Relaxed surfaces of La2MgNi16 (R3m)

Miller indices refer to the conventional cell with roughly a = 8.5 Å, c = 12.3 Å. A slab's termination, or an adsorbate's site, needn't be the most stable one. Unless it was free, the lattice is the bulk crystal's, which may come from another functional.

A (10-11) slab (4 La, 2 Mg and 32 Ni atoms, net moment 14.9 μB), relaxed in r2SCAN with the first 13 atoms held:
38
Lattice="6.312 0 0 -0.7375 6.2688 0 0 0 27.1502" pbc="T T F"
Ni -0.371 5.942 11.62
Ni 2.736 3.18 11.931
Ni 0.437 3.579 12.796
Ni 2.071 5.417 12.796
Ni 1.638 1.305 13.089
La 4.835 1.313 13.096
Ni 4.47 4.489 13.089
Ni 0.067 5.553 14.054
La 2.419 3.462 15.03
Ni 2.736 0.35 15.075
Ni 5.547 3.511 15.075
Ni 0.437 1.252 15.381
Ni 4.382 5.688 15.381
Ni 0.861 4.848 7.991
La 3.223 2.747 8.643
Ni 0.01 2.861 8.919
Ni 2.734 5.925 8.919
Ni 1.133 0.592 9.172
Ni 5.119 5.075 9.172
Ni 5.162 1.022 9.991
Mg 1.181 4.563 10.437
Ni 2.795 0.823 10.952
Ni 0.789 2.047 10.988
Ni 5.084 3.397 10.952
Ni 3.634 5.246 10.988
Ni 4.483 1.627 16.277
Mg 0.398 5.259 16.634
Ni 2.107 1.44 17.21
Ni 0.085 2.717 17.21
Ni 4.39 4.008 17.21
Ni 2.886 5.867 17.21
Ni 5.945 0.327 17.944
Ni 2.017 3.82 18.218
Ni -0.289 4.28 18.982
Ni 1.29 6.056 18.982
Ni 0.919 1.961 19.212
Ni 3.734 5.127 19.212
La 4.105 1.962 19.366

A (10-11) slab (4 La, 2 Mg and 32 Ni atoms, net moment 14.9 μB), relaxed in r2SCAN with the first 13 atoms held:
38
Lattice="6.312 0 0 -0.7375 6.2688 0 0 0 27.1327" pbc="T T F"
Ni 1.175 2.923 11.82
Ni 2.808 4.761 11.82
Ni 2.376 0.649 12.113
La 5.573 0.657 12.12
Ni 5.207 3.833 12.113
Ni 0.804 4.898 13.078
La 3.157 2.806 14.054
Ni -0.028 2.855 14.098
Ni 2.736 5.963 14.098
Ni 1.175 0.596 14.405
Ni 5.12 5.033 14.405
Ni 5.207 0.982 15.279
Mg 1.148 4.592 15.662
La 3.999 2.057 7.75
Ni 0.689 2.156 7.96
Ni 3.513 5.333 7.96
Ni -0.445 4.402 8.216
Ni 1.151 6.197 8.216
Ni 5.929 0.34 9.048
Mg 1.912 3.913 9.355
Ni 3.522 0.149 9.995
Ni 1.529 1.39 10.009
Ni 5.838 2.754 9.995
Ni 4.373 4.588 10.009
Ni 0.407 5.251 10.659
Ni 3.477 2.521 10.924
Ni 2.862 0.792 16.244
Ni 0.817 2.059 16.216
Ni 5.123 3.334 16.244
Ni 3.625 5.217 16.216
Ni -0.395 5.964 16.878
Ni 2.764 3.155 17.23
Ni 0.479 3.577 18.031
Ni 2.078 5.375 18.031
Ni 1.615 1.303 18.243
Ni 4.469 4.512 18.243
La 4.787 1.356 18.485
Ni 0.005 5.609 19.155

A (01-12) slab (6 La, 3 Mg and 48 Ni atoms, net moment 23.2 μB), relaxed in r2SCAN with the first 19 atoms held:
57
Lattice="6.312 0 0 0 8.3889 0 0 0 28.7607" pbc="T T F"
Ni 1.638 0 12.479
La 4.835 0 12.489
Ni 5.12 2.965 12.611
Ni 5.12 5.424 12.611
Ni 2.736 2.115 13.097
Mg 1.148 4.194 13.125
Ni 2.736 6.274 13.097
Ni 0.437 1.739 13.973
Ni 3.629 4.194 13.983
Ni 0.437 6.65 13.973
Ni 4.47 2.13 14.845
Ni 4.47 6.259 14.845
Ni 5.941 4.194 14.942
Ni 2.071 2.969 15.338
Ni 2.071 5.42 15.338
La 2.419 0 15.38
Ni 5.547 0 15.446
Ni 0.067 2.125 16.282
Ni 0.067 6.264 16.282
La 5.577 4.194 7.811
Mg 2.006 0 8.065
Ni 5.792 1.193 8.137
Ni 5.792 7.196 8.137
Ni 2.362 4.194 8.167
Ni 3.506 2.162 8.579
Ni 3.506 6.227 8.579
Ni 1.161 2.371 9.221
Ni 1.161 6.018 9.221
Ni 4.296 0 9.382
Ni 0.509 0 10.154
Ni 5.191 2.078 10.24
Ni 5.191 6.311 10.24
Ni 2.762 1.211 10.691
Ni 6.304 4.194 10.731
Ni 2.762 7.178 10.691
La 3.149 4.194 10.789
Ni 0.792 2.067 11.6
Ni 0.792 6.322 11.6
La 4.08 4.194 17.139
Ni 4.374 1.235 17.22
Ni 0.906 4.194 17.175
Ni 4.374 7.154 17.22
Mg 0.365 0 17.79
Ni 1.999 2.092 17.765
Ni 1.999 6.297 17.765
Ni 6.03 2.466 18.642
Ni 6.03 5.922 18.642
Ni 2.939 0 18.679
Ni 3.738 2.088 19.438
Ni 3.738 6.301 19.438
Ni 5.196 0 19.696
Ni 1.311 1.208 19.895
Ni 1.311 7.18 19.895
Ni 4.899 4.194 20.001
La 1.729 4.194 20.237
Ni 5.628 2.086 20.86
Ni 5.628 6.303 20.86

A (11-20) slab (6 La, 3 Mg and 48 Ni atoms, net moment 22.5 μB), relaxed in r2SCAN with the first 19 atoms held:
57
Lattice="6.312 0 0 1.4749 9.3176 0 0 0 26.9974" pbc="T T F"
Mg 3.689 0.638 12.014
Ni 1.209 1.496 12.014
Ni 5.208 2.455 12.014
La 0.739 4.661 12.014
Ni 3.936 4.65 12.014
La 3.155 7.552 12.014
Ni 6.34 7.618 12.014
Ni 6.029 0.124 13.244
Ni 2.766 2.851 13.24
Ni 5.137 6.144 13.754
Ni 2.101 0.61 14.094
Ni 6.679 2.358 14.079
Ni 4.77 3.795 14.084
Ni 2.839 5.269 14.129
Ni 7.417 7.016 14.145
Ni 5.508 8.453 14.139
Ni 4.4 1.485 14.47
Ni 6.767 4.783 14.979
Ni 3.504 7.51 14.983
Mg 4.525 5.361 7.575
Ni 1.894 6.179 7.841
La 1.48 9.202 7.79
Ni 5.503 2.892 7.946
La 2.345 2.951 7.895
Ni 4.777 9.291 7.957
Ni 6.007 7.169 8.151
Ni 3.538 7.487 8.933
Ni 6.744 4.774 8.975
Ni 4.399 1.481 9.557
Ni 2.865 5.257 9.817
Ni 2.071 0.605 9.896
Ni 0.372 2.34 9.933
Ni 4.767 3.811 9.94
Ni 1.162 7.002 9.963
Ni 5.468 8.465 10.002
Ni 5.132 6.135 10.305
Ni 6.041 0.122 10.757
Ni 2.758 2.852 10.764
La 6.303 0.033 16.126
La 2.442 2.878 16.119
Mg 4.416 5.29 16.174
Ni 1.947 6.145 16.236
Ni 5.949 7.115 16.193
Ni 4.639 9.29 16.214
Ni 5.607 2.967 16.25
Ni 3.412 7.632 17.641
Ni 6.892 4.665 17.665
Ni 4.409 1.508 18.098
Ni 7.413 6.988 18.234
Ni 5.57 8.492 18.228
Ni 2.163 0.682 18.282
Ni 6.649 2.306 18.307
Ni 4.744 3.829 18.306
Ni 2.872 5.34 18.269
Ni 5.168 6.176 18.354
Ni 2.548 3.024 18.742
Ni 7.749 9.296 18.783

A (11-23) slab (8 La, 4 Mg and 64 Ni atoms, net moment 31.1 μB), relaxed in r2SCAN with the first 27 atoms held:
76
Lattice="6.312 0 0 -0.7375 13.418 0 0 0 27.7879" pbc="T T F"
La 3.157 6.556 12.3
Ni 2.736 13.297 12.337
Ni 4.366 2.137 12.446
Ni -0.028 6.578 12.362
Ni 0.804 8.861 12.408
Ni 5.207 4.372 12.538
Ni 1.638 11.099 12.492
La 4.835 11.103 12.502
Ni 0.367 2.47 13.346
Ni 2.808 3.757 13.291
Ni 0.437 13.249 13.289
Ni 5.12 8.364 13.645
Ni 2.736 9.33 13.806
Ni 0.804 4.876 13.883
Ni 5.207 0.5 13.971
Ni 2.808 1.458 14.143
Ni 5.12 6.059 14.499
Ni 0.437 9.987 14.497
Mg 1.148 7.39 14.554
Ni 2.736 5.43 15.25
La 2.419 12.107 15.213
Ni 0.804 0.994 15.32
Ni 5.547 12.129 15.275
Ni 1.638 3.232 15.404
La 4.835 3.236 15.414
Ni 3.629 7.688 15.359
Ni 4.47 9.923 15.45
Ni -0.465 10.756 8.075
Ni 3.475 11.719 8.19
Mg 2.007 9.546 8.402
Ni 1.166 12.27 8.735
Ni 5.817 8.503 8.846
La 3.977 1.117 9.267
Ni 0.797 1.018 9.497
La 5.555 5.509 9.517
Ni 1.594 3.283 9.56
Ni 3.519 7.715 9.58
Ni 4.32 10.04 9.632
Ni 5.163 12.336 9.713
Ni 2.334 5.615 9.782
Ni 1.173 7.712 10.275
Ni 0.504 10.289 10.334
Ni 2.774 11.671 10.417
Ni 5.877 2.82 10.737
Ni 3.492 3.799 10.895
Ni 0.781 12.744 10.989
Ni 5.206 8.372 11.119
Ni 2.753 9.356 11.232
Ni 5.838 0.535 11.587
Mg 1.919 1.827 11.641
Ni 1.152 4.429 11.575
Ni 0.467 5.356 16.225
Ni 2.132 9.321 16.219
Ni -0.401 7.997 16.293
Ni 5.117 0.479 16.504
Ni 2.732 1.498 16.698
Ni 0.082 10.424 16.779
Ni 4.461 6.009 16.87
Ni 2.048 7.007 17.037
Ni 0.443 2.166 17.398
Ni 4.379 11.561 17.381
Mg 0.389 12.94 17.422
Ni 5.62 4.242 18.123
Ni 0.025 6.561 18.207
Ni 0.848 8.789 18.239
Ni 2.015 10.925 18.177
Ni 2.892 13.261 18.248
Ni 4.458 2.073 18.274
La 2.437 4.32 18.308
La 4.064 8.711 18.425
Ni 2.032 1.394 18.992
Ni -0.279 10.997 19.047
Ni 5.903 0.207 19.095
Ni 0.038 2.53 19.611
Ni 3.791 11.668 19.637
Ni 1.308 12.539 19.784

A (01-11) slab (10 La, 5 Mg and 80 Ni atoms, net moment 40.4 μB), relaxed in r2SCAN with the first 36 atoms held:
95
Lattice="8.3889 0 0 -4.1944 14.1504 0 0 0 26.3768" pbc="T T F"
La 0 13.656 11.23
Ni 2.07 2.023 11.307
Ni 6.319 2.023 11.307
Ni 2.115 6.645 11.257
Ni 6.274 6.645 11.257
Ni -1.739 9.104 11.327
Ni 1.739 9.104 11.327
La 0 4.462 11.374
Ni -2.13 11.544 11.4
Ni 2.13 11.544 11.4
Ni 2.965 4.234 11.583
Ni 5.424 4.234 11.583
Ni 4.194 10.186 11.976
Ni 0 10.724 12.322
Ni 0 1.518 12.39
Ni 4.194 6.094 12.387
Mg 4.194 2.193 12.838
Ni 2.969 8.011 13.154
Ni 5.42 8.011 13.154
Ni 2.115 0.685 13.335
Ni 6.274 0.685 13.335
La 0 7.696 13.309
Ni 1.739 3.144 13.405
Ni 6.65 3.144 13.405
Ni -2.125 10.214 13.385
Ni 2.125 10.214 13.385
Ni 2.13 5.583 13.478
Ni 6.259 5.583 13.478
La 4.194 12.653 13.452
Ni -1.229 12.424 13.661
Ni 1.229 12.424 13.661
Ni 4.194 4.226 14.054
Ni 0 4.764 14.401
Ni 4.194 0.134 14.466
Ni 4.194 9.708 14.468
Mg 0 10.384 14.916
Ni 0 7.332 8.058
Ni 0 3.826 8.462
Ni 0 13.656 8.513
Mg 4.194 13.918 8.47
La 4.194 5.287 8.997
La 0 10.402 9.098
Ni 2.399 0.949 9.222
Ni 5.99 0.949 9.222
Ni -1.299 5.69 9.167
Ni 1.299 5.69 9.167
Ni -1.995 8.012 9.208
Ni 1.995 8.012 9.208
Ni -2.051 12.637 9.285
Ni 2.051 12.637 9.285
Ni 2.035 3.373 9.441
Ni 6.354 3.373 9.441
Ni -2.942 10.233 9.588
Ni 2.942 10.233 9.588
Ni 0 1.825 9.895
Ni 4.194 2.508 10.143
Ni 4.194 12.073 10.293
Ni 0 7.518 10.357
Mg 4.194 8.125 10.656
Ni -2.996 14.013 11.037
Ni 2.996 14.013 11.037
Ni 2.957 1.995 15.259
Ni 5.432 1.995 15.259
La 0 1.886 15.366
Ni -2.099 8.878 15.404
Ni 2.099 8.878 15.404
Ni 2.119 4.265 15.489
Ni 6.269 4.265 15.489
La 4.194 6.714 15.489
Ni -2.468 11.323 15.507
Ni 2.468 11.323 15.507
Ni -2.058 13.765 15.548
Ni 2.058 13.765 15.548
Ni -1.268 6.459 15.662
Ni 1.268 6.459 15.662
Ni 0 12.406 16.206
Ni 4.194 12.897 16.547
Ni 4.194 3.626 16.564
Ni 0 8.255 16.566
Ni -1.208 10.22 17.211
Ni 1.208 10.22 17.211
Mg 0 4.875 17.32
Ni 2.041 2.879 17.366
Ni 6.348 2.879 17.366
Ni 1.242 0.604 17.521
Ni 7.147 0.604 17.521
Ni 2.726 5.304 17.535
Ni 5.662 5.304 17.535
Ni -2.12 7.755 17.485
Ni 2.12 7.755 17.485
Ni -2.043 12.492 17.504
Ni 2.043 12.492 17.504
La 4.194 10.034 17.6
La 4.194 0.737 17.7
Ni 4.194 7.009 18.322

A (02-21) slab (6 La, 3 Mg and 48 Ni atoms, net moment 23 μB), relaxed in r2SCAN with the first 21 atoms held:
57
Lattice="8.3889 0 0 -4.1944 8.4498 0 0 0 25.4515" pbc="T T F"
La 0 3.612 10.671
Ni 4.194 5.848 11.3
Ni 2.13 1.606 11.355
Ni 6.259 1.606 11.355
Mg 0 6.613 11.569
Ni -2.455 7.674 11.884
Ni 2.455 7.674 11.884
Ni 4.194 0.432 12.248
Ni -2.079 5.273 12.421
Ni 2.079 5.273 12.421
Ni 0 1.039 12.451
La 4.194 3.186 13.072
Ni -1.229 3.016 13.33
Ni 1.229 3.016 13.33
Ni 2.125 0.806 13.607
Ni 6.264 0.806 13.607
Ni 0 5.017 13.653
Ni -1.226 7.063 13.924
Ni 1.226 7.063 13.924
La 4.194 6.796 14.151
Ni 4.194 0.582 14.78
Mg 4.194 3.186 7.936
Ni 0 2.964 8.047
Ni -2.189 6.796 8.033
Ni 2.189 6.796 8.033
Ni -1.837 4.483 8.391
Ni 1.837 4.483 8.391
Ni 4.194 5.526 8.874
Ni 0 6.265 8.901
Ni 2.067 2.151 9.021
Ni 6.322 2.151 9.021
La 0 0.027 9.473
Ni -1.226 8.291 9.755
Ni 1.226 8.291 9.755
Ni 4.194 1.807 10.156
Ni -2.11 6.064 10.151
Ni 2.11 6.064 10.151
Ni 2.987 3.876 10.437
Ni 5.402 3.876 10.437
Ni -2.05 4.805 14.832
Ni 2.05 4.805 14.832
Mg 0 1.356 14.98
Ni 2.491 2.418 15.352
Ni 5.898 2.418 15.352
Ni 0 3.635 15.759
Ni 2.105 0.007 15.944
Ni 6.284 0.007 15.944
Ni 4.194 4.25 16.002
Ni -2.946 6.219 16.618
Ni 2.946 6.219 16.618
La 0 6.348 16.577
Ni 2.041 4.03 17.027
Ni 6.348 4.03 17.027
Ni 4.194 8.207 17.013
Ni 1.161 1.854 17.203
Ni 7.228 1.854 17.203
La 4.194 1.88 17.543

A (12-32) slab (10 La, 5 Mg and 80 Ni atoms, net moment 38.9 μB), relaxed in r2SCAN with the first 34 atoms held:
95
Lattice="9.4336 0 0 0.9869 10.4518 0 0 0 28.0268" pbc="T T F"
Ni 1.918 6.597 11.925
Ni 6.635 6.569 11.946
Mg 2.193 9.199 11.94
Ni 5.782 2.554 12.091
Ni 7.37 4.291 12.368
Ni 8.952 6.066 12.701
Ni 8.09 2.059 12.824
Ni 3.373 2.005 12.863
Ni 4.226 9.924 12.916
Ni 1.065 1.161 13.126
La 4.222 4.873 13.151
Ni 9.502 10.11 13.165
Ni 7.859 8.143 13.434
Ni 5.481 7.881 13.635
Ni 0.764 7.836 13.668
Ni 3.142 7.568 13.862
La 5.706 0.353 14.1
Ni 1.479 5.604 14.134
Ni 8.952 4.099 14.164
Ni 1.918 3.202 14.448
Ni 6.635 3.231 14.427
Mg 6.91 5.833 14.442
Ni 2.052 9.639 14.593
Ni 2.653 0.925 14.869
Ni 4.235 2.7 15.203
Ni 4.36 9.144 15.326
Ni 8.943 6.558 15.418
Ni 9.077 9.091 15.365
Ni 6.769 8.246 15.628
La 8.939 1.507 15.653
Ni 4.785 6.743 15.667
Ni 3.142 4.777 15.936
Ni 0.764 4.514 16.137
Ni 5.481 4.47 16.17
Ni 3.29 8.565 7.989
Ni 2.841 6.096 8.126
Ni 8.275 8.817 8.074
La 2.935 1.174 8.159
Ni 1.055 7.898 8.185
Ni 8.58 6.396 8.315
Ni 6.956 4.523 8.536
Ni 4.511 4.272 8.597
Ni 9.245 4.076 8.8
La 5.684 7.118 8.922
Ni 2.191 3.82 8.989
Ni 8.029 0.377 9.136
Mg 5.966 2.096 9.142
Ni 0.539 1.923 9.262
Ni 1.891 9.944 9.379
Ni 6.678 9.967 9.431
Ni 1.037 5.887 9.674
Ni 2.62 7.661 9.927
Ni 4.275 9.437 10.119
Ni 7.891 2.811 10.436
Ni 3.42 5.424 10.369
Ni 8.11 5.386 10.413
Ni 3.846 3.003 10.596
Ni 5.796 4.502 10.577
La 8.915 8.27 10.708
Ni 2.176 1.041 10.927
Ni 4.504 0.768 11.088
Ni 9.212 0.783 11.139
Ni 6.873 0.569 11.285
Ni 4.263 7.47 11.638
Ni 6.178 8.973 11.602
La 1.005 3.699 11.656
Ni 7.824 4.156 16.403
La 2.033 7.442 16.546
Ni 6.178 2.242 16.638
Ni 4.259 0.751 16.689
Mg 2.211 2.502 16.893
Ni 2.923 10.332 16.922
Ni 7.655 10.279 17.007
Ni 6.701 6.269 17.198
Ni 8.403 8.015 17.388
Ni 10.02 9.769 17.521
Ni 4.305 5.682 17.782
Ni 9.016 5.721 17.816
Ni 4.285 3.098 17.979
Ni 9.522 3.362 18.141
Ni 7.865 1.55 18.264
Ni 1.875 5.062 18.296
La 5.329 8.718 18.291
Ni 0.717 1.111 18.64
Ni 5.524 1.111 18.658
Ni 3.095 0.881 18.773
Ni 0.711 7.473 19.024
Ni 2.393 9.268 19.001
La 6.797 3.946 19.227
Ni 2.175 2.959 19.326
Ni 7.714 7.009 19.338
Ni 3.044 6.928 19.361
Mg 8.577 9.694 19.54
Ni 5.481 6.335 19.673
Ni 3.737 4.672 19.757

A (21-31) slab (8 La, 4 Mg and 64 Ni atoms, net moment 30.7 μB), relaxed in r2SCAN with the first 30 atoms held:
76
Lattice="6.312 0 0 2.2124 14.5922 0 0 0 26.1417" pbc="T T F"
Ni 1.192 7.484 11.317
La 2.214 12.183 11.443
Ni 5.411 12.173 11.44
Ni 1.105 4.902 11.483
Ni 0.455 2.523 11.64
Ni 5.508 6.28 11.89
Ni 4.241 10.097 12.097
La 2.418 0.36 12.274
Ni 5.602 0.423 12.293
Ni 3.576 7.705 12.271
Ni 3.504 5.134 12.427
Ni 1.842 9.383 12.758
Ni 5.875 8.436 12.882
Mg 4.426 2.661 12.965
Ni 1.946 3.484 13.212
Ni 6.245 10.758 13.177
Ni 5.945 4.402 13.488
Ni 6.612 13.104 13.535
Ni 4.313 12.157 13.644
Ni 0.455 1.816 13.995
La 1.477 6.515 14.122
Ni 4.674 6.505 14.119
Ni 2.58 13.827 14.161
Ni 1.93 11.447 14.318
Ni 4.77 0.612 14.569
Ni 3.504 4.429 14.776
Ni 2.839 2.037 14.949
La 3.893 9.284 14.953
Ni 7.077 9.347 14.972
Ni 4.978 14.058 15.105
Ni 1.055 0.301 7.933
Ni 5.488 7.477 7.999
Ni 5.003 0.815 8.407
Ni 3.575 8.913 8.398
Ni 5.909 9.787 8.413
La 0.583 3.172 8.74
Ni 3.952 3.085 8.846
Ni 2.032 13.123 8.776
Ni 1.904 10.612 8.855
Ni 7.533 8.222 8.987
Ni 6.302 11.971 9.223
Ni 2.711 1.148 9.386
La 3.171 6.001 9.502
Ni 4.351 13.384 9.555
Ni 6.367 6.102 9.655
Ni 4.225 10.882 9.683
Ni 0.37 0.461 10.14
Mg 5.128 8.31 10.347
Ni 6.58 14.06 10.275
Ni 2.688 9.16 10.547
Ni 4.714 1.805 10.56
Ni 5.138 4.188 10.817
Ni 6.661 10.075 10.782
Ni 2.793 3.25 10.93
Ni 1.123 3.655 15.444
Ni 5.143 2.775 15.608
Mg 5.925 11.572 15.603
Ni 5.55 5.156 15.85
Ni 3.418 12.362 15.885
Ni 5.807 7.548 16.009
Ni 7.401 13.38 16.198
Ni 3.62 6.502 16.385
Ni 3.859 0.84 16.723
Ni 1.419 5.656 16.829
Ni 1.744 8.034 16.824
Ni 2.047 10.5 16.849
La 0.676 0.853 16.868
Ni 6.194 9.543 17.254
Ni 5.033 13.354 17.393
Ni 6.331 3.853 17.548
Ni 3.979 8.606 17.507
La 3.342 3.795 17.601
Ni 4.334 11 17.621
Ni 6.693 11.806 17.958
Ni 2.638 12.579 17.985
Mg 5.765 6.557 18.224
